Relaxed structures: Fm-3m Pt(110) on Pm-3m ScPd3(110)

2 cells of Pt(110) on 1 of ScPd3(110), with [001] along [001]; the film is strained by +0.8% and +0.8% in the plane and −0.7% along its normal. The learned potential PET-MAD placed the film on the substrate, for up to three pairs of terminations. DFT then relaxed up to 6 Å on each side of the interface, with the rest of the substrate held and the rest of the film rigid, and the same atoms of each slab alone.

The interface (Pd15Pt18Sc5), relaxed in r2SCAN+rVV10:
38
Lattice="3.9657 0 0 0 5.6084 0 0 0 38.4" pbc="T T F"
Pd 1.984 1.388 6.832
Pd 1.986 4.224 6.831
Sc 0.004 0.005 8.107
Pd 0.003 2.809 8.164
Pd 1.985 1.402 9.554
Pd 1.984 4.211 9.554
Pd 0.001 0.003 10.935
Sc 0.003 2.806 10.907
Pd 1.983 1.402 12.309
Pd 1.983 4.206 12.309
Sc 0 0 13.711
Pd 0 2.804 13.711
Pd 1.983 1.399 15.107
Pd 1.983 4.207 15.107
Sc 0 2.802 16.468
Pd 0 5.606 16.488
Pd 1.983 1.415 17.88
Pd 1.983 4.188 17.88
Sc 0 5.605 19.241
Pd 0 2.801 19.328
Pt 1.983 1.39 20.661
Pt 1.983 4.21 20.661
Pt 0 5.604 22.03
Pt 0 2.8 22.087
Pt 1.983 1.389 23.438
Pt 1.983 4.21 23.438
Pt 0 2.8 24.808
Pt 0 5.604 24.815
Pt 1.982 1.397 26.195
Pt 1.982 4.202 26.195
Pt 0 2.799 27.546
Pt 0 5.604 27.546
Pt 1.984 1.397 28.911
Pt 1.984 4.202 28.911
Pt 0.006 2.798 30.414
Pt 0.006 5.602 30.414
Pt 1.99 1.394 31.563
Pt 1.99 4.198 31.563

The strained slab of Fm-3m Pt(110) alone (Pt18), relaxed in r2SCAN+rVV10:
18
Lattice="3.9657 0 0 0 5.6084 0 0 0 24" pbc="T T F"
Pt 1.991 1.401 6.656
Pt 1.991 4.204 6.656
Pt 0.007 2.802 7.798
Pt 0.007 5.606 7.797
Pt 1.987 1.397 9.3
Pt 1.987 4.201 9.299
Pt 0.003 2.799 10.627
Pt 0.003 5.603 10.626
Pt 1.985 1.397 12.007
Pt 1.985 4.201 12.007
Pt 0.003 2.799 13.358
Pt 0.003 5.603 13.358
Pt 1.987 1.397 14.723
Pt 1.987 4.201 14.723
Pt 0.009 2.797 16.227
Pt 0.009 5.601 16.227
Pt 1.994 1.393 17.375
Pt 1.994 4.198 17.375

The interface (Pd15Pt18Sc5), relaxed in r2SCAN+rVV10:
38
Lattice="3.9657 0 0 0 5.6084 0 0 0 38.4" pbc="T T F"
Pd 0.001 0.001 6.845
Sc 0.003 2.81 6.926
Pd 1.984 1.414 8.08
Pd 1.983 4.198 8.08
Pd 0 2.808 9.539
Sc 3.965 0.002 9.553
Pd 1.982 1.4 10.936
Pd 1.983 4.21 10.937
Pd 0 0 12.329
Sc 0 2.804 12.329
Pd 1.983 1.402 13.731
Pd 1.983 4.206 13.731
Pd 0 2.804 15.117
Sc 0 5.608 15.091
Pd 1.982 1.39 16.515
Pd 1.983 4.217 16.515
Sc 0 2.803 17.873
Pd 0 5.608 17.953
Pd 1.983 1.403 19.295
Pd 1.983 4.205 19.295
Pt 0 2.804 20.628
Pt 0 0 20.689
Pt 1.983 1.411 22.041
Pt 1.982 4.201 22.041
Pt 3.965 0.003 23.431
Pt 3.965 2.808 23.432
Pt 1.982 1.407 24.788
Pt 1.982 4.21 24.788
Pt 3.965 0.004 26.173
Pt 3.965 2.808 26.173
Pt 1.982 1.406 27.524
Pt 1.982 4.21 27.524
Pt 0.001 0.004 28.89
Pt 0.001 2.808 28.89
Pt 1.988 1.404 30.393
Pt 1.988 4.208 30.393
Pt 0.007 0.001 31.541
Pt 0.007 2.805 31.541
